Relaxed surfaces of TiAl3 (I4/mmm)

Miller indices refer to the conventional cell with roughly a = 3.8 Å, c = 8.6 Å. A slab's termination, or an adsorbate's site, needn't be the most stable one. Unless it was free, the lattice is the bulk crystal's, which may come from another functional.

A (112) slab with Al8 beyond the crystal's formula (20 Al and 4 Ti atoms), relaxed in r2SCAN:
24
Lattice="5.0633 0 0 0 5.4078 0 0 0 26.1303" pbc="T T F"
Al 0.346 0 7.251
Al 2.788 1.338 7.324
Al 0.304 2.704 7.341
Al 2.788 4.069 7.324
Al 3.695 0 9.604
Al 1.14 1.361 9.674
Ti 3.612 2.704 9.65
Al 1.14 4.047 9.674
Ti 2.185 0 11.909
Al 4.706 1.353 11.919
Al 2.184 2.704 11.948
Al 4.706 4.055 11.919
Al 0.723 0 14.182
Al 3.264 1.351 14.211
Ti 0.722 2.704 14.221
Al 3.264 4.057 14.211
Ti 4.359 0 16.48
Al 1.767 1.343 16.456
Al 4.275 2.704 16.527
Al 1.767 4.065 16.456
Al 2.603 0 18.789
Al 0.119 1.365 18.806
Al 0.119 4.042 18.806
Al 2.561 2.704 18.879

A (112) slab with Al14 beyond the crystal's formula (32 Al and 6 Ti atoms), relaxed in r2SCAN:
38
Lattice="5.0633 0 0 0 10.8156 0 0 0 28.4164" pbc="T T F"
Al 0.28 0.001 9.629
Al 2.643 4.077 9.585
Al 2.635 6.733 9.584
Al 2.737 9.476 9.65
Al 2.737 1.337 9.652
Al 0.271 2.761 9.662
Al 0.273 8.059 9.662
Al 3.72 5.407 11.787
Ti 3.622 2.703 11.93
Al 1.132 4.041 11.913
Al 1.131 6.774 11.913
Ti 3.622 8.111 11.93
Al 3.679 -0.001 11.957
Al 1.134 1.363 11.981
Al 1.134 9.453 11.981
Al 4.704 1.345 14.236
Al 2.175 2.704 14.208
Al 4.71 4.063 14.18
Ti 2.183 5.408 14.158
Al 4.71 6.753 14.181
Al 2.175 8.112 14.208
Al 4.705 9.471 14.235
Ti 2.168 0 14.258
Al 3.217 4.045 16.435
Al 3.217 6.771 16.436
Al 3.219 1.366 16.504
Ti 0.729 2.704 16.486
Al 0.672 5.408 16.459
Ti 0.729 8.113 16.487
Al 3.22 9.449 16.503
Al 0.631 0.001 16.629
Al 1.708 1.331 18.832
Al 4.08 2.647 18.755
Al 1.614 4.07 18.765
Al 4.071 5.406 18.788
Al 1.614 6.748 18.766
Al 4.078 8.164 18.754
Al 1.716 9.491 18.833

A (112) slab with Al8 beyond the crystal's formula (32 Al and 8 Ti atoms), relaxed in r2SCAN:
40
Lattice="5.4078 0 0 0 10.1266 0 0 0 23.8443" pbc="T T F"
Al 2.704 10.02 7.16
Al 1.336 2.337 7.279
Al 4.072 2.337 7.279
Al 2.704 4.706 7.352
Al 0 4.973 7.392
Al 1.325 7.605 7.372
Al 4.083 7.605 7.372
Ti 0 10.09 7.41
Al 0 1.437 9.648
Ti 2.704 1.45 9.619
Al 0 6.511 9.645
Ti 2.704 6.485 9.584
Al 1.35 9.033 9.644
Al 4.058 9.033 9.644
Al 1.365 3.93 9.675
Al 4.043 3.93 9.675
Al 1.349 0.349 11.932
Al 4.058 0.349 11.932
Ti 0 2.888 11.922
Al 2.704 2.888 11.922
Al 1.349 5.426 11.912
Al 4.058 5.426 11.912
Ti 0 7.951 11.922
Al 2.704 7.951 11.922
Al 1.365 1.846 14.169
Al 4.043 1.846 14.169
Al 0 4.338 14.197
Ti 2.704 4.326 14.225
Al 1.35 6.869 14.2
Al 4.058 6.869 14.2
Al 0 9.392 14.2
Ti 2.704 9.417 14.26
Ti 0 5.812 16.434
Al 0 0.803 16.453
Al 2.704 1.069 16.493
Al 1.325 8.298 16.472
Al 4.083 8.298 16.472
Al 1.336 3.439 16.566
Al 4.072 3.439 16.566
Al 2.704 5.883 16.684

A (112) slab (18 Al and 6 Ti atoms), relaxed in r2SCAN:
24
Lattice="5.0633 0 0 0 5.4078 0 0 0 26.1303" pbc="T T F"
Al 0.146 2.704 7.243
Ti 5.048 0 7.433
Al 2.56 1.307 7.354
Al 2.56 4.101 7.354
Al 1.09 1.347 9.626
Ti 3.638 2.704 9.581
Al 1.09 4.061 9.626
Al 3.598 0 9.673
Al 4.708 1.35 11.92
Al 2.183 2.704 11.9
Al 4.708 4.057 11.92
Ti 2.171 0 11.953
Al 0.724 0 14.23
Al 3.262 1.354 14.21
Ti 0.736 2.704 14.177
Al 3.262 4.054 14.21
Ti 4.332 0 16.549
Al 1.817 1.357 16.504
Al 4.372 2.704 16.457
Al 1.817 4.051 16.504
Ti 2.922 2.704 18.697
Al 0.347 1.397 18.777
Al 0.347 4.011 18.777
Al 2.761 0 18.887
